Relaxed structures: P-6m2 TaN(10-10) on Pnma YAlO3(100)

9 cells of TaN(10-10) on 2 of YAlO3(100), with [1-219] along [01-1]; the film is strained by +2.3% and −2.1% in the plane and −0.1% along its normal. The learned potential PET-MAD placed the film on the substrate, for up to three pairs of terminations. DFT then relaxed up to 6 Å on each side of the interface, with the rest of the substrate held and the rest of the film rigid, and the same atoms of each slab alone.

The interface (28 Al, 45 N, 84 O, 45 Ta and 28 Y atoms), relaxed in r2SCAN+rVV10:
230
Lattice="5.168 7.3587 0 -5.168 7.3587 0 0 0 43.2" pbc="T T F"
O -1.65 3.56 6.578
O -1.649 7.481 6.58
O 3.519 7.481 6.58
O -1.65 10.919 6.578
Y -2.442 5.521 7.232
Y 2.726 5.521 7.232
O 0.43 1.84 7.3
O 0.43 9.199 7.3
O -0.215 5.519 7.505
O -0.215 12.878 7.505
Al -0.123 3.587 7.58
Al -0.122 7.452 7.581
Al 5.046 7.452 7.581
Al -0.123 10.945 7.58
Y -2.548 9.201 7.66
Y 2.62 9.201 7.66
O 1.501 3.975 8.538
O -3.666 7.061 8.539
O 1.502 7.061 8.539
O 1.501 11.334 8.538
O -1.039 3.371 9.135
O -1.037 7.665 9.137
O 4.131 7.665 9.137
O -1.039 10.73 9.135
Y 0.117 5.519 9.848
Y 0.117 12.878 9.848
O -3.016 9.198 10.027
O 2.152 9.198 10.027
Al -2.587 7.375 10.137
Al 2.58 7.375 10.137
Al -2.587 11.021 10.137
Al 2.581 11.021 10.137
O -2.162 5.519 10.221
O 3.006 5.519 10.221
Y -0.051 1.84 10.465
Y -0.051 9.199 10.465
O 1.077 4.005 11.26
O -4.09 7.032 11.261
O 1.078 7.032 11.261
O 1.078 11.364 11.26
O -1.518 3.357 11.72
O -1.518 7.681 11.72
O 3.65 7.681 11.72
O -1.518 10.716 11.72
Y -2.645 5.519 12.541
Y 2.523 5.519 12.541
O 0.429 1.84 12.706
O 0.429 9.198 12.706
Al 0 0 12.818
Al 0 3.679 12.818
Al 0 7.359 12.818
Al 0 11.038 12.818
O -0.429 5.519 12.929
O -0.429 12.878 12.929
Y -2.523 9.198 13.094
Y 2.645 9.198 13.094
O 1.518 4.001 13.915
O -3.65 7.037 13.915
O 1.518 7.037 13.915
O 1.518 11.36 13.915
O -1.066 3.357 14.374
O -1.066 7.681 14.374
O 4.102 7.681 14.374
O -1.066 10.716 14.374
Y 0.061 5.519 15.195
Y 0.061 12.878 15.195
O -3.013 9.198 15.36
O 2.155 9.198 15.36
Al -2.584 3.679 15.472
Al 2.584 3.679 15.472
Al -2.584 7.359 15.472
Al 2.584 7.359 15.472
O -2.155 5.519 15.583
O 3.013 5.519 15.583
Y -0.061 1.84 15.748
Y -0.061 9.198 15.748
O 1.066 4.001 16.569
O -4.102 7.037 16.569
O 1.066 7.037 16.569
O 1.066 11.36 16.569
O -1.518 3.357 17.028
O -1.518 7.681 17.028
O 3.65 7.681 17.028
O -1.518 10.716 17.028
Y -2.645 5.519 17.849
Y 2.523 5.519 17.849
O 0.429 1.84 18.015
O 0.429 9.198 18.015
Al 0 0 18.126
Al 0 3.679 18.126
Al 0 7.359 18.126
Al 0 11.038 18.126
O -0.429 5.519 18.237
O -0.429 12.878 18.237
Y -2.523 9.198 18.402
Y 2.645 9.198 18.402
O 1.522 3.962 19.22
O -3.648 7.042 19.184
O 1.512 7.046 19.223
O 1.528 11.376 19.212
O -1.077 3.366 19.669
O -1.071 7.702 19.714
O 4.086 7.677 19.657
O -1.058 10.697 19.7
Y 0.122 5.503 20.493
Y -0.019 12.862 20.509
Al -2.621 7.323 20.69
O -3.004 9.156 20.737
O 2.193 9.225 20.749
Al -2.574 3.744 20.766
Al 2.563 7.334 20.791
Al -2.564 11.001 20.825
O 2.941 5.478 20.874
O -2.096 5.574 20.88
Y -0.106 1.857 21.051
Y -0.086 9.178 21.165
O -4.08 7.07 21.805
O 1.084 11.381 21.804
O 1.056 3.94 21.883
O 1.03 7.072 21.879
O 3.678 7.602 22.23
O -1.403 3.529 22.324
O -1.492 10.607 22.374
O -1.387 7.654 22.644
Y -2.381 5.643 23.212
Y 2.402 5.405 23.258
Al -0.074 14.499 23.256
O 0.057 1.734 23.407
Al 0.198 11.158 23.374
O -0.589 12.764 23.419
Al 0.025 3.69 23.544
O 0.45 9.337 23.477
Y 2.679 9.278 23.54
Al 0.223 7.446 23.649
Y -2.831 9.046 23.608
O -0.142 5.57 23.89
O 2.029 11.307 24.244
O 1.637 3.558 24.298
O -3.86 6.864 24.293
O 1.953 7.315 24.27
N -0.519 3.609 25.699
N 0.003 7.746 25.77
N 1.918 5.335 25.899
N -2.131 6.123 25.874
N 4.161 7.003 25.87
N 2.438 9.367 25.896
N -1.583 10.152 25.877
N -3.818 8.65 25.963
N 0.555 11.826 25.981
Ta -4.173 6.548 26.34
Ta 1.554 3.305 26.391
Ta -2.54 4.072 26.358
Ta -0.177 5.674 26.382
Ta 2.124 7.346 26.374
Ta -0.727 1.62 26.544
Ta 0.376 9.787 26.511
Ta -1.885 8.139 26.599
Ta -1.325 12.288 26.564
N 0.396 2.462 28.222
N 2.691 4.077 28.229
N -1.318 4.876 28.18
N 0.965 6.528 28.178
N -3.049 7.325 28.239
N 3.277 8.169 28.232
N -0.736 8.971 28.244
N 1.55 10.612 28.209
N -0.186 13.079 28.255
Ta 0.683 4.491 29.039
Ta -3.33 5.293 29.045
Ta 0.117 0.39 29.06
Ta -1.613 2.854 29.052
Ta 2.975 6.125 29.067
Ta -1.024 6.911 29.06
Ta 1.27 8.561 29.056
Ta -2.767 9.397 29.08
Ta -0.46 11.025 29.075
N -0.461 3.664 30.757
N 1.836 5.299 30.757
N -2.184 6.117 30.757
N 4.133 6.934 30.757
N 0.113 7.752 30.757
N -3.906 8.569 30.757
N 2.41 9.387 30.757
N -1.61 10.205 30.757
N 0.687 11.84 30.757
Ta -0.749 1.62 31.598
Ta 1.548 3.255 31.598
Ta -2.472 4.073 31.598
Ta -0.175 5.708 31.598
Ta -4.194 6.525 31.598
Ta 2.122 7.343 31.598
Ta -1.898 8.161 31.598
Ta 0.399 9.796 31.598
Ta -1.323 12.249 31.598
N 0.397 2.439 33.282
N 2.694 4.074 33.282
N -1.325 4.891 33.282
N 0.971 6.527 33.282
N -3.048 7.344 33.282
N 3.268 8.162 33.282
N -0.751 8.98 33.282
N 1.546 10.615 33.282
N -0.177 13.068 33.282
Ta 0.112 0.395 34.128
Ta -1.61 2.848 34.128
Ta 0.687 4.483 34.128
Ta -3.333 5.301 34.128
Ta 2.984 6.119 34.128
Ta -1.036 6.936 34.128
Ta 1.261 8.572 34.128
Ta -2.759 9.389 34.128
Ta -0.462 11.025 34.128
N -0.466 3.669 35.819
N 1.831 5.304 35.819
N -2.189 6.121 35.819
N 4.128 6.939 35.819
N 0.108 7.757 35.819
N -3.911 8.574 35.819
N 2.405 9.392 35.819
N -1.615 10.21 35.819
N 0.682 11.845 35.819
Ta -0.749 1.626 36.641
Ta 1.548 3.261 36.641
Ta -2.472 4.079 36.641
Ta -0.175 5.714 36.641
Ta -4.194 6.532 36.641
Ta 2.122 7.349 36.641
Ta -1.897 8.167 36.641
Ta 0.399 9.802 36.641
Ta -1.323 12.255 36.641

The strained slab of P-6m2 TaN(10-10) alone (45 N and 45 Ta atoms), relaxed in r2SCAN+rVV10:
90
Lattice="5.168 7.3587 0 -5.168 7.3587 0 0 0 24" pbc="T T F"
N -0.478 3.649 6.627
N 1.819 5.285 6.626
N -2.201 6.102 6.627
N 4.116 6.92 6.627
N 0.096 7.738 6.627
N -3.923 8.555 6.627
N 2.393 9.373 6.627
N -1.626 10.19 6.627
N 0.67 11.826 6.627
Ta -0.765 1.605 7.221
Ta 1.532 3.241 7.22
Ta -2.488 4.058 7.22
Ta -0.191 5.694 7.221
Ta -4.21 6.511 7.22
Ta 2.106 7.329 7.22
Ta -1.913 8.146 7.221
Ta 0.383 9.782 7.221
Ta -1.339 12.235 7.221
N 0.383 2.423 8.972
N 2.68 4.058 8.973
N -1.34 4.876 8.972
N 0.957 6.511 8.973
N -3.062 7.329 8.973
N 3.254 8.146 8.973
N -0.766 8.964 8.972
N 1.531 10.599 8.973
N -0.191 13.052 8.972
Ta 0.096 0.379 9.81
Ta -1.627 2.832 9.81
Ta 0.67 4.467 9.81
Ta -3.349 5.285 9.81
Ta 2.967 6.102 9.81
Ta -1.053 6.92 9.81
Ta 1.244 8.555 9.81
Ta -2.775 9.373 9.81
Ta -0.478 11.008 9.81
N -0.479 3.65 11.509
N 1.818 5.285 11.509
N -2.201 6.103 11.509
N 4.115 6.92 11.509
N 0.096 7.738 11.509
N -3.924 8.556 11.509
N 2.393 9.373 11.509
N -1.627 10.191 11.509
N 0.67 11.826 11.509
Ta -0.767 1.606 12.35
Ta 1.53 3.241 12.35
Ta -2.489 4.059 12.35
Ta -0.192 5.694 12.35
Ta -4.212 6.512 12.35
Ta 2.104 7.329 12.35
Ta -1.915 8.147 12.35
Ta 0.382 9.782 12.35
Ta -1.341 12.235 12.35
N 0.38 2.425 14.034
N 2.677 4.06 14.034
N -1.343 4.878 14.034
N 0.954 6.513 14.034
N -3.066 7.331 14.034
N 3.251 8.148 14.034
N -0.769 8.966 14.034
N 1.528 10.601 14.034
N -0.194 13.054 14.034
Ta 0.095 0.381 14.88
Ta -1.628 2.834 14.88
Ta 0.669 4.47 14.88
Ta -3.35 5.287 14.88
Ta 2.966 6.105 14.88
Ta -1.053 6.923 14.88
Ta 1.244 8.558 14.88
Ta -2.776 9.375 14.88
Ta -0.479 11.011 14.88
N -0.483 3.655 16.571
N 1.813 5.29 16.571
N -2.206 6.108 16.571
N 4.11 6.925 16.571
N 0.091 7.743 16.571
N -3.929 8.561 16.571
N 2.388 9.378 16.571
N -1.632 10.196 16.571
N 0.665 11.831 16.571
Ta -0.766 1.612 17.392
Ta 1.53 3.247 17.392
Ta -2.489 4.065 17.392
Ta -0.192 5.7 17.392
Ta -4.212 6.518 17.392
Ta 2.105 7.336 17.392
Ta -1.915 8.153 17.392
Ta 0.382 9.789 17.392
Ta -1.341 12.241 17.392
